Relaxed structures: Fm-3m Cu(100) on Pm-3m NdCd(100)

9 cells of Cu(100) on 4 of NdCd(100), with [01-1] along [010]; the film is strained by +1.0% and +1.0% in the plane and −1.4% along its normal. The learned potential PET-MAD placed the film on the substrate, for up to three pairs of terminations. DFT then relaxed up to 6 Å on each side of the interface, with the rest of the substrate held and the rest of the film rigid, and the same atoms of each slab alone.

The interface (Cd16Cu63Nd16), relaxed in r2SCAN+rVV10:
95
Lattice="7.6454 0 0 0 7.6454 0 0 0 40.32" pbc="T T F"
Cd 1.917 1.904 6.809
Cd 5.74 1.904 6.809
Cd 1.917 5.727 6.809
Cd 5.74 5.727 6.809
Nd 0.003 3.816 8.719
Nd 3.826 3.816 8.719
Nd 0.003 7.639 8.719
Nd 3.826 7.639 8.719
Cd 1.918 1.912 10.746
Cd 5.74 1.912 10.746
Cd 1.918 5.735 10.746
Cd 5.74 5.735 10.746
Nd 0 0 12.771
Nd 3.823 0 12.771
Nd 0 3.823 12.771
Nd 3.823 3.823 12.771
Cd 1.911 1.911 14.682
Cd 5.734 1.911 14.682
Cd 1.911 5.734 14.682
Cd 5.734 5.734 14.682
Nd 7.638 3.822 16.623
Nd 3.814 -0.001 16.671
Nd 7.639 0 16.662
Nd 3.815 3.823 16.663
Cd 1.877 1.928 18.624
Cd 5.738 1.929 18.617
Cd 1.877 5.715 18.625
Cd 5.738 5.713 18.618
Nd 7.605 -0.001 20.606
Nd 3.811 3.818 20.605
Nd 7.61 3.819 20.62
Nd 3.808 7.644 20.566
Cu 2.589 1.343 22.923
Cu 5.249 1.342 22.867
Cu 2.588 6.324 22.928
Cu 5.248 6.325 22.874
Cu 0.107 1.34 23.12
Cu 2.589 3.834 23.146
Cu 5.244 3.835 23.105
Cu 0.107 6.326 23.125
Cu 0.104 3.834 23.307
Cu 3.926 0.012 24.64
Cu 6.43 0.011 24.747
Cu 1.403 0.011 24.77
Cu 3.925 2.523 24.76
Cu 3.924 5.143 24.762
Cu 1.397 2.53 24.879
Cu 6.435 2.528 24.856
Cu 1.397 5.136 24.881
Cu 6.435 5.138 24.858
Cu 0.09 1.263 26.542
Cu 2.67 1.262 26.534
Cu 5.172 1.262 26.532
Cu 2.669 3.833 26.545
Cu 5.173 3.833 26.541
Cu 0.09 6.405 26.543
Cu 2.669 6.405 26.534
Cu 5.172 6.406 26.532
Cu 0.09 3.833 26.556
Cu 1.37 0.011 28.298
Cu 3.918 0.011 28.298
Cu 6.467 0.011 28.298
Cu 1.37 2.559 28.298
Cu 3.918 2.559 28.298
Cu 6.467 2.559 28.298
Cu 1.37 5.108 28.298
Cu 3.918 5.108 28.298
Cu 6.467 5.108 28.298
Cu 0.096 1.286 30.026
Cu 2.644 1.286 30.026
Cu 5.193 1.286 30.026
Cu 0.096 3.834 30.026
Cu 2.644 3.834 30.026
Cu 5.193 3.834 30.026
Cu 0.096 6.383 30.026
Cu 2.644 6.383 30.026
Cu 5.193 6.383 30.026
Cu 1.369 0.009 31.782
Cu 3.917 0.009 31.782
Cu 6.466 0.009 31.782
Cu 1.369 2.558 31.782
Cu 3.917 2.558 31.782
Cu 6.466 2.558 31.782
Cu 1.369 5.106 31.782
Cu 3.917 5.106 31.782
Cu 6.466 5.106 31.782
Cu 0.095 1.284 33.475
Cu 2.644 1.284 33.475
Cu 5.192 1.284 33.475
Cu 0.095 3.832 33.475
Cu 2.644 3.832 33.475
Cu 5.192 3.832 33.475
Cu 0.095 6.38 33.475
Cu 2.644 6.38 33.475
Cu 5.192 6.38 33.475

The strained slab of Fm-3m Cu(100) alone (Cu63), relaxed in r2SCAN+rVV10:
63
Lattice="7.6454 0 0 0 7.6454 0 0 0 24" pbc="T T F"
Cu 0.084 1.283 6.761
Cu 2.633 1.283 6.761
Cu 5.181 1.282 6.761
Cu 0.084 3.831 6.761
Cu 2.632 3.832 6.761
Cu 5.181 3.83 6.761
Cu 0.084 6.38 6.761
Cu 2.633 6.38 6.761
Cu 5.181 6.379 6.761
Cu 1.358 0.009 8.465
Cu 3.907 0.008 8.465
Cu 6.455 0.008 8.465
Cu 1.358 2.557 8.465
Cu 3.906 2.557 8.465
Cu 6.455 2.557 8.465
Cu 1.358 5.106 8.465
Cu 3.907 5.105 8.465
Cu 6.455 5.105 8.465
Cu 0.084 1.283 10.227
Cu 2.632 1.283 10.227
Cu 5.181 1.283 10.227
Cu 0.084 3.831 10.227
Cu 2.632 3.831 10.227
Cu 5.181 3.831 10.227
Cu 0.084 6.38 10.227
Cu 2.633 6.38 10.227
Cu 5.181 6.38 10.227
Cu 1.358 0.009 12.001
Cu 3.907 0.009 12.001
Cu 6.455 0.009 12.001
Cu 1.358 2.557 12.001
Cu 3.907 2.557 12.001
Cu 6.455 2.557 12.001
Cu 1.358 5.106 12.001
Cu 3.907 5.106 12.001
Cu 6.455 5.106 12.001
Cu 0.084 1.284 13.729
Cu 2.633 1.284 13.729
Cu 5.181 1.284 13.729
Cu 0.084 3.832 13.729
Cu 2.633 3.832 13.729
Cu 5.181 3.832 13.729
Cu 0.084 6.38 13.729
Cu 2.633 6.38 13.729
Cu 5.181 6.38 13.729
Cu 1.357 0.007 15.485
Cu 3.906 0.007 15.485
Cu 6.454 0.007 15.485
Cu 1.357 2.555 15.485
Cu 3.906 2.555 15.485
Cu 6.454 2.555 15.485
Cu 1.357 5.104 15.485
Cu 3.906 5.104 15.485
Cu 6.454 5.104 15.485
Cu 0.084 1.282 17.178
Cu 2.632 1.282 17.178
Cu 5.181 1.282 17.178
Cu 0.084 3.83 17.178
Cu 2.632 3.83 17.178
Cu 5.181 3.83 17.178
Cu 0.084 6.378 17.178
Cu 2.632 6.378 17.178
Cu 5.181 6.378 17.178

The interface (Cd16Cu63Nd16), relaxed in r2SCAN+rVV10:
95
Lattice="7.6454 0 0 0 7.6454 0 0 0 40.32" pbc="T T F"
Nd 3.822 3.816 7.314
Nd 7.645 3.816 7.314
Nd 3.822 7.639 7.314
Nd 7.645 7.639 7.314
Cd 1.912 1.907 9.15
Cd 5.735 1.907 9.15
Cd 1.912 5.73 9.15
Cd 5.735 5.73 9.15
Nd 3.821 0 11.233
Nd 7.644 0 11.233
Nd 3.821 3.823 11.233
Nd 7.644 3.823 11.233
Cd 1.911 1.911 13.239
Cd 5.734 1.911 13.239
Cd 1.911 5.734 13.239
Cd 5.734 5.734 13.239
Nd 0 0 15.15
Nd 3.823 0 15.15
Nd 0 3.823 15.15
Nd 3.823 3.823 15.15
Cd 1.62 2.198 17.285
Cd 6.014 2.197 17.279
Cd 1.619 5.445 17.288
Cd 6.015 5.445 17.282
Nd 3.816 7.643 18.254
Nd 3.818 3.821 19.09
Nd 7.636 7.645 19.087
Nd 7.637 3.821 19.934
Cd 2.332 1.479 20.59
Cd 5.295 1.478 20.593
Cd 2.332 6.163 20.59
Cd 5.295 6.163 20.592
Cu 3.812 2.592 22.535
Cu 3.811 5.05 22.535
Cu 1.218 7.644 22.535
Cu 3.811 7.643 22.475
Cu 6.405 7.643 22.537
Cu 1.218 2.592 22.602
Cu 6.406 2.592 22.603
Cu 6.405 5.049 22.603
Cu 1.217 5.05 22.602
Cu 2.548 1.262 24.276
Cu 5.075 1.262 24.277
Cu 7.634 1.265 24.316
Cu 2.544 3.821 24.316
Cu 5.077 3.821 24.316
Cu 2.547 6.38 24.276
Cu 5.074 6.38 24.277
Cu 7.634 6.377 24.316
Cu 7.634 3.821 24.369
Cu 3.811 2.543 26.05
Cu 3.811 5.098 26.05
Cu 6.356 7.643 26.05
Cu 1.272 2.537 26.058
Cu 6.35 2.537 26.058
Cu 1.272 5.104 26.058
Cu 6.35 5.104 26.058
Cu 1.266 7.644 26.05
Cu 3.811 7.644 26.052
Cu 2.537 1.272 27.807
Cu 5.085 1.272 27.807
Cu 7.634 1.272 27.807
Cu 2.537 3.821 27.807
Cu 5.085 3.821 27.807
Cu 7.634 3.821 27.807
Cu 2.537 6.369 27.807
Cu 5.085 6.369 27.807
Cu 7.634 6.369 27.807
Cu 1.263 2.547 29.535
Cu 3.811 2.547 29.535
Cu 6.36 2.547 29.535
Cu 1.263 5.096 29.535
Cu 3.811 5.096 29.535
Cu 6.36 5.096 29.535
Cu 1.263 7.644 29.535
Cu 3.811 7.644 29.535
Cu 6.36 7.644 29.535
Cu 2.536 1.271 31.291
Cu 5.084 1.271 31.291
Cu 7.633 1.271 31.291
Cu 2.536 3.819 31.291
Cu 5.084 3.819 31.291
Cu 7.633 3.819 31.291
Cu 2.536 6.368 31.291
Cu 5.084 6.368 31.291
Cu 7.633 6.368 31.291
Cu 1.262 2.545 32.985
Cu 3.811 2.545 32.985
Cu 6.359 2.545 32.985
Cu 1.262 5.094 32.985
Cu 3.811 5.094 32.985
Cu 6.359 5.094 32.985
Cu 1.262 7.642 32.985
Cu 3.811 7.642 32.985
Cu 6.359 7.642 32.985
